Relaxed structures from a DFT study of Mo(N(CH3)2) adsorbed on Mo(321)

They can include metastable forms and reference structures, such as a clean host or a free molecule. Learned potentials proposed many of the starting structures, and made any amorphous part.

A slab (C2H6Mo67N), relaxed in rev-vdW-DF2 with the first 30 atoms held:
76
Lattice="9.9571 0 0 -1.9914 11.1768 0 0 0 25" pbc="T T F"
Mo 0 0 6
Mo 7.966 1.863 6
Mo 5.974 3.726 6
Mo 3.983 5.588 6
Mo 1.991 7.451 6
Mo 0 9.314 6
Mo 2.987 0.532 6.841
Mo 0.996 2.395 6.841
Mo 8.961 4.258 6.841
Mo 6.97 6.121 6.841
Mo 4.978 7.983 6.841
Mo 2.987 9.846 6.841
Mo 5.974 1.065 7.683
Mo 3.983 2.927 7.683
Mo 1.991 4.79 7.683
Mo 0 6.653 7.683
Mo 7.966 8.516 7.683
Mo 5.974 10.379 7.683
Mo 8.961 1.597 8.525
Mo 6.97 3.46 8.525
Mo 4.978 5.322 8.525
Mo 2.987 7.185 8.525
Mo 0.996 9.048 8.525
Mo -0.996 10.911 8.525
Mo 3.983 0.266 9.366
Mo 1.991 2.129 9.366
Mo 0 3.992 9.366
Mo 7.966 5.854 9.366
Mo 5.974 7.717 9.366
Mo 3.983 9.58 9.366
Mo 6.982 0.791 10.232
Mo 4.998 2.657 10.218
Mo 3.007 4.514 10.217
Mo 1.021 6.37 10.212
Mo -0.978 8.242 10.21
Mo 6.976 10.101 10.172
Mo 0.036 1.3 11.06
Mo 8.012 3.176 11.066
Mo 6.013 5.03 11.073
Mo 4.024 6.896 11.071
Mo 2.029 8.758 11.068
Mo 0.029 10.634 11.069
Mo 3.03 1.826 11.923
Mo 1.038 3.682 11.925
Mo -0.952 5.562 11.91
Mo 7.015 7.433 11.901
Mo 5.008 9.294 11.888
Mo 3.027 11.151 11.894
Mo 7.967 0.544 12.736
Mo 7.963 9.866 12.708
Mo 5.982 2.412 12.79
Mo 4.011 4.252 12.766
Mo 2.021 6.109 12.769
Mo 0.055 7.937 12.786
Mo 8.938 2.958 13.485
Mo 6.939 4.808 13.488
Mo 4.971 6.69 13.508
Mo 2.99 8.507 13.499
Mo 0.964 10.347 13.53
Mo 0.948 1.1 13.691
Mo 3.982 1.58 14.228
Mo 1.991 3.462 14.231
Mo -0.031 5.31 14.242
Mo 5.98 9.035 14.239
Mo 3.951 10.868 14.196
Mo 7.999 7.201 14.26
Mo -1.095 9.738 14.935
N 0.554 0.484 15.835
H 8.39 0.493 15.762
C 9.205 0.803 16.434
H 2.587 0.547 16.475
H 9.112 1.896 16.602
C 1.588 0.861 16.818
H 1.598 1.96 16.972
H 9.084 0.291 17.409
H 1.39 0.383 17.798

A slab (C2H6Mo67N), relaxed in rev-vdW-DF2 with the first 30 atoms held:
76
Lattice="9.9571 0 0 -1.9914 11.1768 0 0 0 25" pbc="T T F"
Mo 0 0 6
Mo 7.966 1.863 6
Mo 5.974 3.726 6
Mo 3.983 5.588 6
Mo 1.991 7.451 6
Mo 0 9.314 6
Mo 2.987 0.532 6.841
Mo 0.996 2.395 6.841
Mo 8.961 4.258 6.841
Mo 6.97 6.121 6.841
Mo 4.978 7.983 6.841
Mo 2.987 9.846 6.841
Mo 5.974 1.065 7.683
Mo 3.983 2.927 7.683
Mo 1.991 4.79 7.683
Mo 0 6.653 7.683
Mo 7.966 8.516 7.683
Mo 5.974 10.379 7.683
Mo 8.961 1.597 8.525
Mo 6.97 3.46 8.525
Mo 4.978 5.322 8.525
Mo 2.987 7.185 8.525
Mo 0.996 9.048 8.525
Mo -0.996 10.911 8.525
Mo 3.983 0.266 9.366
Mo 1.991 2.129 9.366
Mo 0 3.992 9.366
Mo 7.966 5.854 9.366
Mo 5.974 7.717 9.366
Mo 3.983 9.58 9.366
Mo 6.99 0.785 10.214
Mo 5 2.649 10.21
Mo 2.996 4.52 10.183
Mo 1.006 6.381 10.225
Mo -0.974 8.248 10.218
Mo 6.992 10.105 10.218
Mo 0.036 1.302 11.072
Mo 8.008 3.169 11.077
Mo 6.011 5.027 11.065
Mo 4.013 6.896 11.058
Mo 2.034 8.761 11.063
Mo 0.04 10.62 11.07
Mo 3.015 1.832 11.862
Mo 1.022 3.711 11.893
Mo -0.956 5.569 11.904
Mo 7.013 7.426 11.91
Mo 5.02 9.287 11.91
Mo 3.02 11.153 11.921
Mo 3.981 4.253 12.72
Mo 7.999 0.514 12.774
Mo 6.013 2.355 12.798
Mo 2 6.129 12.754
Mo 0.019 8.002 12.782
Mo 7.995 9.835 12.775
Mo 1.018 1.086 13.489
Mo 8.966 2.924 13.492
Mo 4.945 6.661 13.537
Mo 2.969 8.534 13.495
Mo 0.976 10.409 13.501
Mo 6.925 4.774 13.553
Mo 1.971 3.489 14.204
Mo -0.034 5.305 14.211
Mo 7.933 7.161 14.229
Mo 5.952 9.007 14.237
Mo 3.991 10.843 14.25
Mo 4.068 1.6 14.329
Mo 4.932 3.991 14.955
H 6.57 1.584 16.206
N 4.578 2.317 16.323
C 5.748 1.667 16.938
H 2.645 2.978 16.904
H 5.488 0.657 17.314
C 3.522 2.465 17.334
H 3.188 1.479 17.707
H 6.127 2.254 17.797
H 3.879 3.057 18.198

A slab (C2H6Mo67N), relaxed in rev-vdW-DF2 with the first 30 atoms held:
76
Lattice="9.9571 0 0 -1.9914 11.1768 0 0 0 25" pbc="T T F"
Mo 0 0 6
Mo 7.966 1.863 6
Mo 5.974 3.726 6
Mo 3.983 5.588 6
Mo 1.991 7.451 6
Mo 0 9.314 6
Mo 2.987 0.532 6.841
Mo 0.996 2.395 6.841
Mo 8.961 4.258 6.841
Mo 6.97 6.121 6.841
Mo 4.978 7.983 6.841
Mo 2.987 9.846 6.841
Mo 5.974 1.065 7.683
Mo 3.983 2.927 7.683
Mo 1.991 4.79 7.683
Mo 0 6.653 7.683
Mo 7.966 8.516 7.683
Mo 5.974 10.379 7.683
Mo 8.961 1.597 8.525
Mo 6.97 3.46 8.525
Mo 4.978 5.322 8.525
Mo 2.987 7.185 8.525
Mo 0.996 9.048 8.525
Mo -0.996 10.911 8.525
Mo 3.983 0.266 9.366
Mo 1.991 2.129 9.366
Mo 0 3.992 9.366
Mo 7.966 5.854 9.366
Mo 5.974 7.717 9.366
Mo 3.983 9.58 9.366
Mo 6.989 0.79 10.204
Mo 4.985 2.652 10.172
Mo 2.998 4.519 10.227
Mo 1.018 6.383 10.219
Mo -0.973 8.244 10.223
Mo 6.994 10.099 10.212
Mo 0.038 1.309 11.073
Mo 8.009 3.159 11.066
Mo 6.01 5.03 11.057
Mo 4.026 6.901 11.059
Mo 2.031 8.76 11.071
Mo 0.043 10.621 11.078
Mo 3.007 1.855 11.876
Mo 1.024 3.711 11.9
Mo -0.953 5.552 11.917
Mo 7.008 7.418 11.908
Mo 5.028 9.292 11.904
Mo 3.011 11.17 11.906
Mo 5.954 2.397 12.703
Mo 3.971 4.262 12.734
Mo 8.041 0.498 12.788
Mo 2.007 6.154 12.785
Mo 0.017 7.967 12.773
Mo 8.002 9.831 12.774
Mo 1.031 1.074 13.495
Mo 6.949 4.792 13.527
Mo 4.961 6.675 13.48
Mo 2.955 8.512 13.485
Mo 1 10.42 13.504
Mo 8.926 2.896 13.551
Mo 1.935 3.455 14.228
Mo -0.025 5.285 14.24
Mo 7.945 7.134 14.227
Mo 5.967 9.01 14.237
Mo 4.038 10.928 14.231
Mo 3.967 1.683 14.358
Mo 6.64 2.11 14.984
H 4.792 4.611 15.864
N 4.864 2.519 16.194
C 4.62 3.887 16.673
H 4.729 0.536 16.968
H 3.574 3.997 17.026
C 4.614 1.579 17.304
H 5.291 4.132 17.519
H 3.588 1.706 17.698
H 5.324 1.754 18.135

A slab (C2H6Mo67N), relaxed in rev-vdW-DF2 with the first 30 atoms held:
76
Lattice="9.9571 0 0 -1.9914 11.1768 0 0 0 25" pbc="T T F"
Mo 0 0 6
Mo 7.966 1.863 6
Mo 5.974 3.726 6
Mo 3.983 5.588 6
Mo 1.991 7.451 6
Mo 0 9.314 6
Mo 2.987 0.532 6.841
Mo 0.996 2.395 6.841
Mo 8.961 4.258 6.841
Mo 6.97 6.121 6.841
Mo 4.978 7.983 6.841
Mo 2.987 9.846 6.841
Mo 5.974 1.065 7.683
Mo 3.983 2.927 7.683
Mo 1.991 4.79 7.683
Mo 0 6.653 7.683
Mo 7.966 8.516 7.683
Mo 5.974 10.379 7.683
Mo 8.961 1.597 8.525
Mo 6.97 3.46 8.525
Mo 4.978 5.322 8.525
Mo 2.987 7.185 8.525
Mo 0.996 9.048 8.525
Mo -0.996 10.911 8.525
Mo 3.983 0.266 9.366
Mo 1.991 2.129 9.366
Mo 0 3.992 9.366
Mo 7.966 5.854 9.366
Mo 5.974 7.717 9.366
Mo 3.983 9.58 9.366
Mo 6.99 0.788 10.208
Mo 4.989 2.66 10.186
Mo 2.998 4.52 10.226
Mo 1.017 6.385 10.218
Mo -0.975 8.242 10.219
Mo 6.989 10.097 10.211
Mo 0.043 1.306 11.076
Mo 7.999 3.166 11.064
Mo 6.005 5.035 11.06
Mo 4.026 6.899 11.065
Mo 2.031 8.758 11.07
Mo 0.033 10.615 11.069
Mo 3.005 11.153 11.845
Mo 3.016 1.849 11.896
Mo 1.035 3.708 11.903
Mo -0.954 5.561 11.911
Mo 7.007 7.427 11.916
Mo 5.01 9.292 11.921
Mo 5.973 2.394 12.734
Mo 8.002 0.486 12.773
Mo 3.992 4.265 12.754
Mo 2.01 6.139 12.78
Mo 0.028 7.969 12.775
Mo 7.993 9.825 12.78
Mo 1 1.061 13.49
Mo 6.935 4.8 13.539
Mo 4.965 6.678 13.498
Mo 2.972 8.549 13.498
Mo 1.016 10.4 13.484
Mo 8.911 2.901 13.553
Mo 3.964 1.623 14.214
Mo 1.953 3.441 14.208
Mo -0.037 5.296 14.23
Mo 7.948 7.143 14.244
Mo 6.005 8.986 14.275
Mo 4.038 10.922 14.301
Mo 6.967 2.082 14.965
H 6.675 10.672 15.854
N 6.745 0.312 16.266
C 5.908 10.676 16.662
H 5.601 9.634 16.915
H 4.946 1.048 17.113
C 5.804 0.416 17.391
H 6.422 11.08 17.558
H 3.423 10.598 17.68
H 6.297 0.861 18.276

A slab (C2H6Mo67N), relaxed in rev-vdW-DF2 with the first 30 atoms held:
76
Lattice="9.9571 0 0 -1.9914 11.1768 0 0 0 25" pbc="T T F"
Mo 0 0 6
Mo 7.966 1.863 6
Mo 5.974 3.726 6
Mo 3.983 5.588 6
Mo 1.991 7.451 6
Mo 0 9.314 6
Mo 2.987 0.532 6.841
Mo 0.996 2.395 6.841
Mo 8.961 4.258 6.841
Mo 6.97 6.121 6.841
Mo 4.978 7.983 6.841
Mo 2.987 9.846 6.841
Mo 5.974 1.065 7.683
Mo 3.983 2.927 7.683
Mo 1.991 4.79 7.683
Mo 0 6.653 7.683
Mo 7.966 8.516 7.683
Mo 5.974 10.379 7.683
Mo 8.961 1.597 8.525
Mo 6.97 3.46 8.525
Mo 4.978 5.322 8.525
Mo 2.987 7.185 8.525
Mo 0.996 9.048 8.525
Mo -0.996 10.911 8.525
Mo 3.983 0.266 9.366
Mo 1.991 2.129 9.366
Mo 0 3.992 9.366
Mo 7.966 5.854 9.366
Mo 5.974 7.717 9.366
Mo 3.983 9.58 9.366
Mo 6.99 0.786 10.215
Mo 5 2.648 10.21
Mo 2.995 4.519 10.182
Mo 1.005 6.381 10.225
Mo -0.974 8.248 10.219
Mo 6.991 10.105 10.218
Mo 0.037 1.302 11.072
Mo 8.008 3.169 11.077
Mo 6.011 5.027 11.065
Mo 4.013 6.896 11.057
Mo 2.033 8.761 11.063
Mo 0.04 10.621 11.071
Mo 3.018 1.831 11.868
Mo 1.02 3.711 11.891
Mo -0.956 5.569 11.904
Mo 7.013 7.426 11.91
Mo 5.02 9.286 11.909
Mo 3.02 11.153 11.921
Mo 3.98 4.253 12.715
Mo 7.999 0.515 12.773
Mo 6.014 2.358 12.806
Mo 2 6.13 12.754
Mo 0.018 8.002 12.782
Mo 7.995 9.836 12.775
Mo 1.016 1.086 13.49
Mo 8.965 2.925 13.492
Mo 4.946 6.66 13.537
Mo 2.967 8.532 13.495
Mo 0.974 10.409 13.501
Mo 6.926 4.777 13.553
Mo 1.97 3.49 14.2
Mo -0.034 5.306 14.211
Mo 7.934 7.162 14.229
Mo 5.95 9.008 14.235
Mo 3.985 10.845 14.245
Mo 4.07 1.597 14.336
Mo 4.915 4.004 14.952
H 6.489 1.656 16.345
N 4.486 2.364 16.337
H 2.518 3.022 16.804
C 5.63 1.747 17.03
C 3.383 2.536 17.291
H 5.365 0.743 17.415
H 3.041 1.562 17.688
H 5.951 2.362 17.894
H 3.69 3.168 18.147
